Relaxed surfaces of CaAgSnSbO6 (R-3)

Miller indices refer to the conventional cell with roughly a = 5.4 Å, c = 31.9 Å. A slab's termination, or an adsorbate's site, needn't be the most stable one. Unless it was free, the lattice is the bulk crystal's, which may come from another functional.

A (0001) slab with H2O added as an adsorbate (6 Ag, 6 Ca, 2 H, 37 O, 6 Sb and 6 Sn atoms), relaxed in r2SCAN with the first 18 atoms held:
63
Lattice="0 9.408 0 -8.1475 4.704 0 0 0 24.8601" pbc="T T F"
Ag -2.724 4.694 6.666
Ag -5.44 9.399 6.664
Ag -0.009 9.399 6.665
O -1.602 2.954 7.531
O -4.793 4.618 7.532
O -7.197 6.536 7.543
O -1.766 6.536 7.542
O -4.318 7.659 7.532
O -7.508 9.322 7.532
O -2.077 9.322 7.532
O -4.482 11.239 7.543
O -7.034 12.362 7.532
Sn -2.719 1.57 8.468
Sn -5.435 6.274 8.467
Sn -0.003 6.274 8.467
Sb -5.435 3.138 8.675
Sb -0.003 3.138 8.675
Sb -2.719 7.842 8.675
O -1.072 1.82 9.808
O -3.757 2.877 9.804
O -6.042 4.722 9.807
O -0.606 4.721 9.81
O -3.792 6.529 9.81
O -6.475 7.577 9.807
O -1.044 7.577 9.81
O -3.324 9.424 9.81
O -6.506 11.231 9.81
Ca -2.72 4.71 10.669
Ca -5.439 9.409 10.669
Ca -0.005 9.404 10.674
Ca -5.44 6.279 11.676
Ca -0.001 6.273 11.707
Ca -2.725 10.98 11.668
O -1.692 3.401 12.527
O -4.372 4.461 12.542
O -2.131 6.269 12.537
O -7.068 9.133 12.533
O -4.833 10.966 12.528
O -7.121 12.837 12.529
O -7.547 6.27 12.562
O -4.409 8.103 12.567
O -1.661 9.171 12.568
Sb -0.021 3.152 13.666
Sb -2.725 7.84 13.688
Sb -5.45 12.551 13.666
Sn -0.01 0.007 13.895
Sn -2.724 4.708 13.88
Sn -5.443 9.431 13.884
O -0.638 1.672 14.839
O -3.846 3.319 14.81
O -6.389 4.459 14.804
O -0.944 4.489 14.764
O -3.366 6.36 14.827
O -1.103 7.998 14.816
O -3.686 9.144 14.823
O -6.154 11.081 14.765
O -6.588 8.081 14.876
Ag -2.722 1.586 15.674
Ag -5.438 6.304 15.663
Ag -0.061 6.415 15.978
H -7.13 8.813 16.449
O -7.404 9.317 17.248
H -0.023 4.13 17.569

A (0001) slab with H2O added as an adsorbate (6 Ag, 6 Ca, 2 H, 37 O, 6 Sb and 6 Sn atoms), relaxed in r2SCAN with the first 18 atoms held:
63
Lattice="0 9.408 0 -8.1475 4.704 0 0 0 24.8601" pbc="T T F"
Ag -2.724 4.694 6.666
Ag -5.44 9.399 6.664
Ag -0.009 9.399 6.665
O -1.602 2.954 7.531
O -4.793 4.618 7.532
O -7.197 6.536 7.543
O -1.766 6.536 7.542
O -4.318 7.659 7.532
O -7.508 9.322 7.532
O -2.077 9.322 7.532
O -4.482 11.239 7.543
O -7.034 12.362 7.532
Sn -2.719 1.57 8.468
Sn -5.435 6.274 8.467
Sn -0.003 6.274 8.467
Sb -5.435 3.138 8.675
Sb -0.003 3.138 8.675
Sb -2.719 7.842 8.675
O -1.072 1.819 9.807
O -3.756 2.878 9.803
O -6.042 4.722 9.806
O -0.607 4.721 9.808
O -3.791 6.528 9.809
O -6.474 7.578 9.805
O -1.043 7.578 9.808
O -3.326 9.424 9.808
O -6.507 11.231 9.809
Ca -2.72 4.709 10.671
Ca -5.439 9.409 10.67
Ca -0.004 9.405 10.676
Ca -5.439 6.278 11.676
Ca -0.001 6.271 11.704
Ca -2.725 10.979 11.669
O -1.693 3.397 12.531
O -4.373 4.458 12.541
O -2.13 6.266 12.538
O -7.07 9.134 12.538
O -4.832 10.966 12.531
O -7.12 12.834 12.531
O -7.545 6.269 12.564
O -4.408 8.102 12.566
O -1.661 9.169 12.566
Sb -0.021 3.149 13.67
Sb -2.725 7.838 13.688
Sb -5.449 12.55 13.668
Sn -0.009 0.005 13.895
Sn -2.727 4.708 13.88
Sn -5.441 9.429 13.884
O -0.64 1.669 14.841
O -3.847 3.321 14.815
O -6.39 4.457 14.806
O -0.95 4.484 14.767
O -3.368 6.359 14.827
O -1.103 7.994 14.814
O -3.684 9.143 14.823
O -6.15 11.079 14.767
O -6.583 8.076 14.874
Ag -2.724 1.583 15.667
Ag -5.435 6.296 15.67
Ag -0.053 6.407 15.97
H -7.127 8.808 16.461
O -7.445 9.29 17.257
H -0.113 4.13 17.484

A (0001) slab with NH3 added as an adsorbate (6 Ag, 6 Ca, 3 H, 1 N, 36 O, 6 Sb and 6 Sn atoms), relaxed in r2SCAN with the first 18 atoms held:
64
Lattice="0 9.408 0 -8.1475 4.704 0 0 0 24.8601" pbc="T T F"
Ag -2.724 4.694 6.666
Ag -5.44 9.399 6.664
Ag -0.009 9.399 6.665
O -1.602 2.954 7.531
O -4.793 4.618 7.532
O -7.197 6.536 7.543
O -1.766 6.536 7.542
O -4.318 7.659 7.532
O -7.508 9.322 7.532
O -2.077 9.322 7.532
O -4.482 11.239 7.543
O -7.034 12.362 7.532
Sn -2.719 1.57 8.468
Sn -5.435 6.274 8.467
Sn -0.003 6.274 8.467
Sb -5.435 3.138 8.675
Sb -0.003 3.138 8.675
Sb -2.719 7.842 8.675
O -1.075 1.823 9.808
O -3.758 2.874 9.806
O -6.039 4.721 9.809
O -0.614 4.721 9.805
O -3.789 6.527 9.811
O -6.474 7.579 9.808
O -1.043 7.579 9.807
O -3.322 9.425 9.809
O -6.504 11.227 9.806
Ca -0.003 0.003 10.67
Ca -2.727 4.704 10.674
Ca -5.433 9.408 10.675
Ca -2.716 1.572 11.678
Ca -5.44 6.275 11.708
Ca -0.005 6.277 11.665
O -4.345 4.444 12.531
O -7.577 6.257 12.528
O -4.383 8.116 12.54
O -7.086 9.171 12.533
O -7.116 12.801 12.536
O -1.676 3.397 12.562
O -2.1 6.263 12.575
O -1.65 9.167 12.564
O -4.823 10.964 12.556
Sb -5.434 3.146 13.678
Sb -8.137 7.842 13.673
Sb -2.722 7.851 13.686
Sn -8.131 4.704 13.884
Sn -2.72 4.702 13.891
Sn -5.44 9.405 13.887
O -3.836 3.326 14.829
O -0.964 4.42 14.833
O -6.347 4.497 14.764
O -3.396 6.361 14.813
O -6.523 7.978 14.774
O -1.127 8.048 14.843
O -3.683 9.139 14.826
O -6.067 11.069 14.831
O -0.603 1.655 14.862
Ag -2.708 1.578 15.621
Ag 0 6.286 15.616
Ag -5.167 6.321 16.061
H -7.668 6.449 16.642
N -6.954 6.299 17.359
H -7.137 5.411 17.806
H -7.037 7.029 18.054

A (0001) slab (6 Ag, 6 Ca, 36 O, 6 Sb and 6 Sn atoms), relaxed in r2SCAN with the first 18 atoms held:
60
Lattice="0 9.408 0 -8.1475 4.704 0 0 0 24.8601" pbc="T T F"
Ag -2.724 4.694 6.666
Ag -5.44 9.399 6.664
Ag -0.009 9.399 6.665
O -1.602 2.954 7.531
O -4.793 4.618 7.532
O -7.197 6.536 7.543
O -1.766 6.536 7.542
O -4.318 7.659 7.532
O -7.508 9.322 7.532
O -2.077 9.322 7.532
O -4.482 11.239 7.543
O -7.034 12.362 7.532
Sn -2.719 1.57 8.468
Sn -5.435 6.274 8.467
Sn -0.003 6.274 8.467
Sb -5.435 3.138 8.675
Sb -0.003 3.138 8.675
Sb -2.719 7.842 8.675
O -1.073 1.821 9.809
O -3.758 2.875 9.806
O -6.042 4.721 9.808
O -0.61 4.721 9.808
O -3.789 6.525 9.808
O -6.473 7.58 9.806
O -1.042 7.579 9.807
O -3.325 9.425 9.808
O -6.505 11.229 9.808
Ca -2.721 4.705 10.676
Ca -5.436 9.41 10.675
Ca -0.006 9.409 10.676
Ca -2.72 1.572 11.682
Ca -5.438 6.276 11.681
Ca -0.005 6.275 11.682
O -4.368 4.457 12.55
O -7.084 9.158 12.549
O -4.831 10.964 12.55
O -1.683 3.401 12.553
O -7.548 6.259 12.551
O -2.116 6.26 12.55
O -4.4 8.103 12.552
O -1.653 9.159 12.551
O -7.116 12.81 12.551
Sb -5.439 3.139 13.682
Sb -0.006 3.138 13.685
Sb -2.723 7.843 13.683
Sn -2.722 4.706 13.89
Sn -5.439 9.411 13.89
Sn -0.007 9.41 13.892
O -0.649 1.658 14.828
O -3.838 3.321 14.825
O -6.391 4.445 14.815
O -0.96 4.445 14.816
O -3.364 6.362 14.826
O -6.555 8.026 14.827
O -1.124 8.026 14.827
O -3.677 9.149 14.815
O -6.082 11.067 14.826
Ag -2.718 1.581 15.696
Ag -5.432 6.287 15.694
Ag -0.002 6.285 15.697
